Relaxed crystal structures

ScCoSn (Pnma), relaxed in r2SCAN:
{"group": "Pnma", "cell": {"a": 6.318, "b": 4.362, "c": 7.595}, "sites": [["Sc", "4c", 0.0137, 0.25, 0.7021], ["Co", "4c", 0.2598, 0.25, 0.4091], ["Sn", "4c", 0.1865, 0.25, 0.0792]]}

LuSc3Sn3 (R3c), relaxed in r2SCAN:
{"group": "R3c", "cell": {"a": 12.478, "c": 7.658}, "sites": [["Lu", "6a", 0, 0, 0.1466], ["Sc", "18b", 0.8823, 0.2642, 0.6199], ["Sn", "18b", 0.8296, 0.0422, 0.4175]]}

Sc4Sn2Ge (I-42d), relaxed in r2SCAN:
{"group": "I-42d", "cell": {"a": 8.524, "c": 8.724}, "sites": [["Sc", "16e", 0.9297, 0.1863, 0.2959], ["Ge", "4a", 0, 0, 0], ["Sn", "8d", 0.6178, 0.25, 0.125]]}
